Relaxed surfaces of FeCo6Si3 (P21/m)

Miller indices refer to the conventional cell with roughly a = 7.2 Å, b = 3.7 Å, c = 8.1 Å, beta = 99.2°. A slab's termination, or an adsorbate's site, needn't be the most stable one. Unless it was free, the lattice is the bulk crystal's, which may come from another functional.

A (31-1) slab (60 Co, 10 Fe and 30 Si atoms, net moment 74.1 μB), relaxed in RPBE:
100
Lattice="8.997 0 0 -3.1958 12.1398 0 0 0 22.6662" pbc="T T F"
Si -2.538 10.872 7.15
Si 5.504 1.074 7.174
Si 7.884 2.233 7.171
Si 1.372 3.484 7.198
Co 6.124 8.545 7.205
Si -0.173 12.05 7.153
Co 3.734 4.789 7.29
Fe 6.023 5.978 7.342
Co 3.82 7.277 7.263
Co -0.464 9.733 7.277
Co 1.906 10.949 7.29
Co 0.925 1.072 7.399
Co 3.342 2.221 7.369
Co 5.789 3.386 7.382
Co -0.777 4.573 7.406
Co 1.536 5.869 7.445
Fe -0.616 7.204 7.365
Co 1.623 8.422 7.421
Si 3.852 9.638 7.374
Co 4.392 12.013 7.38
Co 4.284 0.385 9.19
Co 6.701 1.561 9.226
Si 4.613 2.676 9.239
Si 7.069 3.843 9.248
Si 2.991 6.308 9.201
Co 5.347 7.539 9.199
Co 5.346 10.111 9.161
Co -1.329 11.338 9.188
Si 2.208 1.489 9.27
Co 0.167 2.692 9.344
Si 0.465 5.049 9.286
Fe -1.458 8.775 9.325
Fe 0.919 9.979 9.339
Si 8.659 0.279 9.436
Co 2.525 3.89 9.366
Co 4.96 5.004 9.394
Co -1.624 6.201 9.412
Co 3.127 11.193 9.415
Co 0.789 7.378 9.451
Co 3.103 8.639 9.455
Co 1.117 0.739 11.201
Co 3.429 2 11.169
Co 5.859 3.175 11.181
Co -0.746 4.378 11.193
Si 4.629 9.09 11.153
Co -2.092 10.302 11.221
Fe 5.688 0.598 11.332
Si 3.774 4.279 11.315
Co 1.722 5.481 11.313
Si 6.17 5.486 11.318
Si -0.368 6.654 11.348
Fe 0.113 11.541 11.334
Co 7.893 1.838 11.445
Co 4.079 6.659 11.353
Si 2.028 7.861 11.351
Si 1.172 3.05 11.513
Co 6.547 7.762 11.473
Co -0.057 8.965 11.485
Co 2.372 10.139 11.497
Co 4.684 11.401 11.465
Co 2.698 3.501 13.211
Co 5.012 4.762 13.216
Si -2.857 11.861 13.231
Co 2.675 0.947 13.251
Fe 4.883 2.161 13.327
Fe 7.259 3.365 13.341
Co 7.426 5.939 13.254
Co 0.841 7.136 13.272
Co 3.276 8.25 13.301
Co 5.634 9.448 13.322
Si 5.336 7.09 13.38
Si -1.268 8.297 13.419
Si 1.188 9.463 13.427
Co -0.9 10.578 13.44
Si 3.594 10.651 13.396
Co 7.13 0.802 13.478
Co 0.455 2.029 13.505
Co 0.454 4.6 13.467
Si 2.81 5.832 13.465
Co 1.517 11.755 13.476
Co 4.178 3.718 15.246
Co 4.265 6.271 15.222
Co 1.409 0.127 15.286
Si 1.95 2.502 15.292
Fe 6.417 4.936 15.301
Fe -0.222 6.161 15.324
Co 6.578 7.567 15.26
Co 0.013 8.754 15.284
Co 2.46 9.919 15.297
Co 4.877 11.068 15.267
Co 3.895 1.191 15.377
Co 6.265 2.407 15.389
Co 1.982 4.862 15.403
Co 2.067 7.351 15.377
Si 5.974 0.09 15.513
Si 8.34 1.267 15.516
Co -0.323 3.595 15.461
Si 4.429 8.656 15.468
Si -2.083 9.906 15.496
Si 0.297 11.066 15.492

A (31-1) slab with O added as an adsorbate (60 Co, 10 Fe, 1 O and 30 Si atoms, net moment 73.8 μB), relaxed in RPBE with the first 60 atoms held:
101
Lattice="8.997 0 0 -3.1958 12.1398 0 0 0 22.6662" pbc="T T F"
Si 5.504 1.074 5.924
Si 7.884 2.233 5.921
Si 1.372 3.484 5.948
Si -2.538 10.872 5.9
Si -0.173 12.05 5.903
Co 3.734 4.789 6.04
Co 3.82 7.277 6.013
Co 6.124 8.545 5.955
Co -0.464 9.733 6.027
Co 1.906 10.949 6.04
Co 0.925 1.072 6.149
Co 3.342 2.221 6.119
Co 5.789 3.386 6.132
Fe 6.023 5.978 6.092
Fe -0.616 7.204 6.115
Si 3.852 9.638 6.124
Co 4.392 12.013 6.13
Co -0.777 4.573 6.156
Co 1.536 5.869 6.195
Co 1.623 8.422 6.171
Co 4.284 0.385 7.94
Co 5.347 7.539 7.949
Co 5.346 10.111 7.911
Co -1.329 11.338 7.938
Si 2.208 1.489 8.02
Co 6.701 1.561 7.976
Si 4.613 2.676 7.989
Si 7.069 3.843 7.998
Si 0.465 5.049 8.036
Si 2.991 6.308 7.951
Co 0.167 2.692 8.094
Co 2.525 3.89 8.116
Co 4.96 5.004 8.144
Fe -1.458 8.775 8.075
Fe 0.919 9.979 8.089
Si 8.659 0.279 8.186
Co -1.624 6.201 8.162
Co 0.789 7.378 8.201
Co 3.103 8.639 8.205
Co 3.127 11.193 8.165
Co 3.429 2 9.919
Co 5.859 3.175 9.931
Co -0.746 4.378 9.943
Si 4.629 9.09 9.903
Co 1.117 0.739 9.951
Co -2.092 10.302 9.971
Fe 5.688 0.598 10.082
Si 3.774 4.279 10.065
Co 1.722 5.481 10.063
Si 6.17 5.486 10.068
Si -0.368 6.654 10.098
Co 4.079 6.659 10.103
Si 2.028 7.861 10.101
Fe 0.113 11.541 10.084
Co 7.893 1.838 10.195
Co 6.547 7.762 10.223
Co -0.057 8.965 10.235
Co 2.372 10.139 10.247
Co 4.684 11.401 10.215
Si 1.172 3.05 10.263
Co 2.666 0.95 11.994
Co 2.699 3.503 11.954
Co 5.026 4.758 11.982
Co 7.426 5.942 12.029
Co 3.277 8.267 12.041
Si -2.862 11.87 11.978
Fe 4.877 2.162 12.065
Fe 7.268 3.374 12.111
Si 2.864 5.861 12.143
Co 0.845 7.115 12.056
Si 5.342 7.096 12.123
Co 5.633 9.464 12.07
Si 3.588 10.663 12.142
Co 7.121 0.808 12.22
Co 0.45 4.591 12.192
Si -1.263 8.298 12.164
Si 1.183 9.464 12.174
Co -0.9 10.583 12.184
Co 1.509 11.764 12.221
Co 0.447 2.047 12.261
Co 4.248 6.311 13.948
Co 1.397 0.146 14.027
Si 1.901 2.555 14.046
Co 4.119 3.742 13.996
Co 1.983 4.96 14.049
Co 6.533 7.663 14.007
Co 0.001 8.768 14.029
Co 2.441 9.95 14.042
Co 4.853 11.089 14.021
Co 3.845 1.225 14.115
Co 6.207 2.398 14.109
Fe 6.344 4.954 14.139
Co 2.086 7.428 14.137
Si 8.32 1.284 14.237
Fe -0.235 6.199 14.172
Si 4.403 8.69 14.226
Si -2.087 9.954 14.242
Si 0.284 11.089 14.242
Si 5.934 0.111 14.261
Co -0.301 3.552 14.254
O -1.112 4.92 15.25

A (31-1) slab with O added as an adsorbate (60 Co, 10 Fe, 1 O and 30 Si atoms, net moment 73.2 μB), relaxed in RPBE with the first 60 atoms held:
101
Lattice="8.997 0 0 -3.1958 12.1398 0 0 0 22.6662" pbc="T T F"
Si 5.504 1.074 5.924
Si 7.884 2.233 5.921
Si 1.372 3.484 5.948
Si -2.538 10.872 5.9
Si -0.173 12.05 5.903
Co 3.734 4.789 6.04
Co 3.82 7.277 6.013
Co 6.124 8.545 5.955
Co -0.464 9.733 6.027
Co 1.906 10.949 6.04
Co 0.925 1.072 6.149
Co 3.342 2.221 6.119
Co 5.789 3.386 6.132
Fe 6.023 5.978 6.092
Fe -0.616 7.204 6.115
Si 3.852 9.638 6.124
Co 4.392 12.013 6.13
Co -0.777 4.573 6.156
Co 1.536 5.869 6.195
Co 1.623 8.422 6.171
Co 4.284 0.385 7.94
Co 5.347 7.539 7.949
Co 5.346 10.111 7.911
Co -1.329 11.338 7.938
Si 2.208 1.489 8.02
Co 6.701 1.561 7.976
Si 4.613 2.676 7.989
Si 7.069 3.843 7.998
Si 0.465 5.049 8.036
Si 2.991 6.308 7.951
Co 0.167 2.692 8.094
Co 2.525 3.89 8.116
Co 4.96 5.004 8.144
Fe -1.458 8.775 8.075
Fe 0.919 9.979 8.089
Si 8.659 0.279 8.186
Co -1.624 6.201 8.162
Co 0.789 7.378 8.201
Co 3.103 8.639 8.205
Co 3.127 11.193 8.165
Co 3.429 2 9.919
Co 5.859 3.175 9.931
Co -0.746 4.378 9.943
Si 4.629 9.09 9.903
Co 1.117 0.739 9.951
Co -2.092 10.302 9.971
Fe 5.688 0.598 10.082
Si 3.774 4.279 10.065
Co 1.722 5.481 10.063
Si 6.17 5.486 10.068
Si -0.368 6.654 10.098
Co 4.079 6.659 10.103
Si 2.028 7.861 10.101
Fe 0.113 11.541 10.084
Co 7.893 1.838 10.195
Co 6.547 7.762 10.223
Co -0.057 8.965 10.235
Co 2.372 10.139 10.247
Co 4.684 11.401 10.215
Si 1.172 3.05 10.263
Co 2.667 0.951 11.996
Co 2.698 3.499 11.957
Co 5.024 4.746 11.977
Co 7.427 5.942 11.999
Co 0.837 7.134 12.025
Co 3.278 8.251 12.046
Si -2.865 11.864 11.983
Fe 4.879 2.162 12.068
Fe 7.256 3.37 12.093
Si 5.341 7.074 12.132
Co 5.652 9.412 12.135
Si 3.597 10.65 12.143
Co 7.123 0.804 12.221
Co 0.447 2.038 12.249
Co 0.457 4.613 12.216
Si 2.807 5.835 12.19
Si -1.259 8.293 12.173
Si 1.188 9.469 12.168
Co -0.904 10.589 12.189
Co 1.513 11.764 12.222
Co 4.21 6.279 13.939
Co 1.397 0.16 14.034
Si 1.94 2.529 14.044
Co 4.158 3.725 13.998
Co 0.014 8.81 14.02
Co 2.44 9.947 14.045
Co 4.855 11.087 14.021
Co 3.882 1.216 14.116
Co 6.249 2.439 14.124
Co 1.979 4.895 14.133
Fe 6.406 4.977 14.128
Co 2.048 7.386 14.118
Co 6.527 7.667 14.063
Co -0.305 3.573 14.193
Fe -0.213 6.192 14.153
Si 4.373 8.67 14.223
Si -2.087 9.97 14.239
Si 0.287 11.1 14.244
Si 5.96 0.119 14.26
Si 8.313 1.274 14.26
O 7.204 6.313 15.194

A (31-1) slab with O added as an adsorbate (60 Co, 10 Fe, 1 O and 30 Si atoms, net moment 72.7 μB), relaxed in RPBE with the first 60 atoms held:
101
Lattice="8.997 0 0 -3.1958 12.1398 0 0 0 22.6662" pbc="T T F"
Si 5.504 1.074 5.924
Si 7.884 2.233 5.921
Si 1.372 3.484 5.948
Si -2.538 10.872 5.9
Si -0.173 12.05 5.903
Co 3.734 4.789 6.04
Co 3.82 7.277 6.013
Co 6.124 8.545 5.955
Co -0.464 9.733 6.027
Co 1.906 10.949 6.04
Co 0.925 1.072 6.149
Co 3.342 2.221 6.119
Co 5.789 3.386 6.132
Fe 6.023 5.978 6.092
Fe -0.616 7.204 6.115
Si 3.852 9.638 6.124
Co 4.392 12.013 6.13
Co -0.777 4.573 6.156
Co 1.536 5.869 6.195
Co 1.623 8.422 6.171
Co 4.284 0.385 7.94
Co 5.347 7.539 7.949
Co 5.346 10.111 7.911
Co -1.329 11.338 7.938
Si 2.208 1.489 8.02
Co 6.701 1.561 7.976
Si 4.613 2.676 7.989
Si 7.069 3.843 7.998
Si 0.465 5.049 8.036
Si 2.991 6.308 7.951
Co 0.167 2.692 8.094
Co 2.525 3.89 8.116
Co 4.96 5.004 8.144
Fe -1.458 8.775 8.075
Fe 0.919 9.979 8.089
Si 8.659 0.279 8.186
Co -1.624 6.201 8.162
Co 0.789 7.378 8.201
Co 3.103 8.639 8.205
Co 3.127 11.193 8.165
Co 3.429 2 9.919
Co 5.859 3.175 9.931
Co -0.746 4.378 9.943
Si 4.629 9.09 9.903
Co 1.117 0.739 9.951
Co -2.092 10.302 9.971
Fe 5.688 0.598 10.082
Si 3.774 4.279 10.065
Co 1.722 5.481 10.063
Si 6.17 5.486 10.068
Si -0.368 6.654 10.098
Co 4.079 6.659 10.103
Si 2.028 7.861 10.101
Fe 0.113 11.541 10.084
Co 7.893 1.838 10.195
Co 6.547 7.762 10.223
Co -0.057 8.965 10.235
Co 2.372 10.139 10.247
Co 4.684 11.401 10.215
Si 1.172 3.05 10.263
Co 2.67 0.941 11.995
Co 2.693 3.507 11.957
Co 5.007 4.761 11.964
Co 7.427 5.936 12.017
Co 0.842 7.136 12.008
Si -2.839 11.851 11.971
Fe 4.879 2.162 12.071
Fe 7.254 3.367 12.088
Si 5.33 7.088 12.112
Co 3.27 8.244 12.063
Co 5.634 9.451 12.075
Si 3.595 10.656 12.136
Co 7.127 0.807 12.224
Co 0.449 2.026 12.247
Co 0.45 4.602 12.223
Si 2.8 5.851 12.219
Si -1.263 8.28 12.179
Si 1.187 9.447 12.194
Co -0.883 10.539 12.233
Co 1.515 11.753 12.224
Co 1.393 0.143 14.032
Si 1.93 2.501 14.036
Co 4.178 3.723 13.991
Fe 6.396 4.936 14.05
Co 4.248 6.286 13.958
Co 6.526 7.574 13.994
Co 2.466 9.955 14.034
Co 4.86 11.085 14.017
Co 3.889 1.219 14.122
Co 6.257 2.415 14.136
Co 2.002 4.834 14.14
Co -0.047 8.828 14.113
Co -0.349 3.611 14.196
Fe -0.234 6.169 14.153
Co 2.083 7.376 14.196
Si 4.412 8.667 14.215
Si -2.127 9.929 14.234
Si 0.289 11.116 14.235
Si 5.961 0.11 14.262
Si 8.332 1.283 14.263
O 0.557 7.476 15.254
